Relaxed structures: P63/mmc MoS2(0001) on Pn-3m SiC2N4(111)

9 cells of MoS2(0001) on 1 of SiC2N4(111), with [2-1-10] along [10-1]; the film is strained by −1.4% and −1.4% in the plane and +1.2% along its normal. The learned potential PET-MAD placed the film on the substrate, for up to three pairs of terminations. DFT then relaxed up to 6 Å on each side of the interface, with the rest of the substrate held and the rest of the film rigid, and the same atoms of each slab alone.

The interface (20 C, 36 Mo, 40 N, 72 S and 10 Si atoms), relaxed in r2SCAN+rVV10:
178
Lattice="9.3895 0 0 -4.6948 8.1316 0 0 0 56" pbc="T T F"
N 8.855 0.623 7.474
C 9.133 0.301 8.594
N -1.082 3.932 8.659
N 6.016 3.112 8.785
C 7.15 3.517 8.752
N 1.472 5.182 8.85
Si -0.161 5.287 8.877
N -0.875 6.764 8.877
N 3.306 3.602 9
C 2.371 4.34 8.951
C -0.584 7.964 8.995
N 4.302 0.99 9.097
Si 4.575 2.593 9.561
N -4.641 8.079 9.761
N 4.727 2.706 11.199
Si -4.692 8.13 11.385
N -3.329 7.33 12.026
N 3.333 7.343 12.032
N 0.006 1.569 12.056
C 0 2.711 12.416
C 4.695 2.711 12.416
C -2.347 6.776 12.416
C 2.347 6.776 12.416
N 0 3.844 12.816
N -1.366 6.21 12.816
N 1.366 6.21 12.816
Si 0 5.421 13.374
N 4.695 2.711 13.618
N 0 5.421 15.047
Si 4.695 2.711 15.291
N 3.329 1.922 15.848
N 6.061 1.922 15.848
N 4.695 4.288 15.848
C 2.347 1.355 16.249
C 7.042 1.355 16.249
C 0 5.421 16.249
C 4.695 5.421 16.249
N 1.366 0.789 16.65
N 8.024 0.789 16.65
N 4.695 6.554 16.65
Si 0 0 17.207
N 0 5.421 17.451
N 0 0 18.88
Si 0 5.421 19.124
N -1.366 4.632 19.682
N 1.366 4.632 19.682
N 0 6.998 19.682
C 0 0 20.082
C 4.695 0 20.082
C -2.347 4.066 20.082
C 2.347 4.066 20.082
N 4.685 1.135 20.468
N 3.327 3.488 20.463
N 6.058 3.498 20.468
Si 4.692 2.709 21.1
N 0.05 0.032 21.284
N 4.661 2.688 22.76
Si 4.468 7.958 22.907
N 3.253 6.83 23.171
N -0.681 1.295 23.613
C 5.436 3.182 23.624
C 2.238 6.383 23.611
N -3.52 7.396 23.66
C -0.47 2.467 23.754
C -2.509 6.767 23.762
N -0.232 3.638 23.91
N -1.447 6.21 23.893
N 1.238 5.894 24.066
Si -0.232 5.215 24.369
N 6.149 3.631 24.466
S 1.336 2.522 26.693
S 7.58 2.529 26.692
S 4.453 2.554 26.687
S -0.254 5.249 26.672
S 2.922 5.261 26.689
S 5.996 5.284 26.693
S -1.824 7.998 26.7
S 1.338 7.993 26.68
S 4.458 7.974 26.711
Mo -1.832 4.346 28.237
Mo 1.344 4.345 28.233
Mo -0.241 7.089 28.232
Mo -0.242 1.651 28.281
Mo 2.894 1.653 28.28
Mo 6.019 1.653 28.259
Mo 4.463 4.359 28.264
Mo -3.368 7.071 28.288
Mo 2.887 7.068 28.263
S 1.327 2.567 29.838
S 4.463 2.556 29.844
S 7.577 2.562 29.836
S -0.24 5.261 29.78
S 2.883 5.256 29.826
S 6.026 5.255 29.842
S -1.787 7.97 29.84
S 1.315 7.97 29.825
S 4.445 7.972 29.847
S -0.231 1.656 32.957
S 2.899 1.656 32.957
S 6.029 1.656 32.957
S -1.796 4.367 32.957
S 1.334 4.367 32.957
S 4.464 4.367 32.957
S -3.361 7.077 32.957
S -0.231 7.077 32.957
S 2.899 7.077 32.957
Mo 1.334 2.56 34.526
Mo 4.464 2.56 34.526
Mo 7.594 2.56 34.526
Mo -0.231 5.27 34.526
Mo 2.899 5.27 34.526
Mo 6.029 5.27 34.526
Mo -1.796 7.981 34.526
Mo 1.334 7.981 34.526
Mo 4.464 7.981 34.526
S -0.231 1.657 36.094
S 2.899 1.657 36.094
S 6.029 1.657 36.094
S -1.795 4.367 36.094
S 1.335 4.367 36.094
S 4.464 4.367 36.094
S -3.36 7.078 36.094
S -0.231 7.078 36.094
S 2.899 7.078 36.094
S 1.325 2.559 39.23
S 4.455 2.559 39.23
S 7.584 2.559 39.23
S -0.24 5.269 39.23
S 2.89 5.269 39.23
S 6.019 5.269 39.23
S -1.805 7.98 39.23
S 1.325 7.98 39.23
S 4.455 7.98 39.23
Mo -0.241 1.655 40.798
Mo 2.889 1.655 40.798
Mo 6.019 1.655 40.798
Mo -1.805 4.366 40.798
Mo 1.324 4.366 40.798
Mo 4.454 4.366 40.798
Mo -3.37 7.076 40.798
Mo -0.241 7.076 40.798
Mo 2.889 7.076 40.798
S 1.325 2.559 42.366
S 4.455 2.559 42.366
S 7.584 2.559 42.366
S -0.24 5.27 42.366
S 2.89 5.27 42.366
S 6.019 5.27 42.366
S -1.805 7.98 42.366
S 1.325 7.98 42.366
S 4.454 7.98 42.366
S -0.245 1.658 45.415
S 2.885 1.658 45.415
S 6.015 1.658 45.415
S -1.81 4.368 45.415
S 1.32 4.368 45.415
S 4.45 4.368 45.415
S -3.375 7.079 45.415
S -0.245 7.079 45.415
S 2.885 7.079 45.415
Mo 1.32 2.56 46.982
Mo 4.45 2.56 46.982
Mo 7.58 2.56 46.982
Mo -0.245 5.27 46.982
Mo 2.885 5.27 46.982
Mo 6.015 5.27 46.982
Mo -1.81 7.981 46.982
Mo 1.32 7.981 46.982
Mo 4.45 7.981 46.982
S -0.244 1.657 48.55
S 2.886 1.657 48.55
S 6.016 1.657 48.55
S -1.809 4.368 48.55
S 1.321 4.368 48.55
S 4.451 4.368 48.55
S -3.374 7.078 48.55
S -0.244 7.078 48.55
S 2.886 7.078 48.55

The strained slab of P63/mmc MoS2(0001) alone (36 Mo and 72 S atoms), relaxed in r2SCAN+rVV10:
108
Lattice="9.3895 0 0 -4.6948 8.1316 0 0 0 35.84" pbc="T T F"
S 1.359 2.571 7.032
S 4.488 2.572 7.031
S 7.619 2.572 7.032
S -0.206 5.282 7.032
S 2.924 5.282 7.031
S 6.054 5.282 7.032
S -1.771 7.993 7.032
S 1.358 7.992 7.031
S 4.489 7.993 7.032
Mo -0.207 1.667 8.599
Mo 2.923 1.667 8.598
Mo 6.053 1.667 8.598
Mo -1.771 4.378 8.598
Mo 1.358 4.377 8.598
Mo 4.488 4.377 8.598
Mo -3.336 7.088 8.599
Mo -0.207 7.088 8.599
Mo 2.923 7.088 8.598
S 1.359 2.572 10.165
S 4.488 2.571 10.165
S 7.618 2.572 10.165
S -0.206 5.283 10.166
S 2.923 5.282 10.165
S 6.054 5.282 10.166
S -1.771 7.993 10.166
S 1.359 7.993 10.165
S 4.489 7.992 10.165
S -0.208 1.665 13.217
S 2.922 1.665 13.217
S 6.051 1.665 13.217
S -1.773 4.376 13.217
S 1.357 4.376 13.217
S 4.487 4.376 13.217
S -3.338 7.086 13.217
S -0.208 7.086 13.217
S 2.922 7.086 13.217
Mo 1.357 2.569 14.785
Mo 4.486 2.569 14.785
Mo 7.616 2.569 14.785
Mo -0.208 5.279 14.785
Mo 2.921 5.279 14.785
Mo 6.051 5.279 14.785
Mo -1.773 7.99 14.785
Mo 1.357 7.99 14.785
Mo 4.486 7.99 14.785
S -0.208 1.666 16.353
S 2.922 1.666 16.353
S 6.052 1.666 16.353
S -1.773 4.376 16.353
S 1.357 4.376 16.353
S 4.487 4.376 16.353
S -3.338 7.087 16.353
S -0.208 7.087 16.353
S 2.922 7.087 16.353
S 1.347 2.568 19.489
S 4.477 2.568 19.489
S 7.607 2.568 19.489
S -0.218 5.279 19.489
S 2.912 5.279 19.489
S 6.042 5.279 19.489
S -1.783 7.989 19.489
S 1.347 7.989 19.489
S 4.477 7.989 19.489
Mo -0.218 1.664 21.057
Mo 2.912 1.664 21.057
Mo 6.042 1.664 21.057
Mo -1.783 4.375 21.057
Mo 1.347 4.375 21.057
Mo 4.477 4.375 21.057
Mo -3.348 7.085 21.057
Mo -0.218 7.085 21.057
Mo 2.912 7.085 21.057
S 1.347 2.568 22.625
S 4.477 2.568 22.625
S 7.607 2.568 22.625
S -0.218 5.279 22.625
S 2.912 5.279 22.625
S 6.042 5.279 22.625
S -1.783 7.989 22.625
S 1.347 7.989 22.625
S 4.477 7.989 22.625
S -0.222 1.667 25.674
S 2.907 1.667 25.674
S 6.037 1.667 25.674
S -1.787 4.377 25.674
S 1.342 4.377 25.674
S 4.472 4.377 25.674
S -3.352 7.088 25.674
S -0.222 7.088 25.674
S 2.907 7.088 25.674
Mo 1.342 2.569 27.242
Mo 4.472 2.569 27.242
Mo 7.602 2.569 27.242
Mo -0.223 5.279 27.242
Mo 2.907 5.279 27.242
Mo 6.037 5.279 27.242
Mo -1.788 7.99 27.242
Mo 1.342 7.99 27.242
Mo 4.472 7.99 27.242
S -0.221 1.666 28.809
S 2.908 1.666 28.809
S 6.038 1.666 28.809
S -1.786 4.377 28.809
S 1.343 4.377 28.809
S 4.473 4.377 28.809
S -3.351 7.087 28.809
S -0.221 7.087 28.809
S 2.908 7.087 28.809
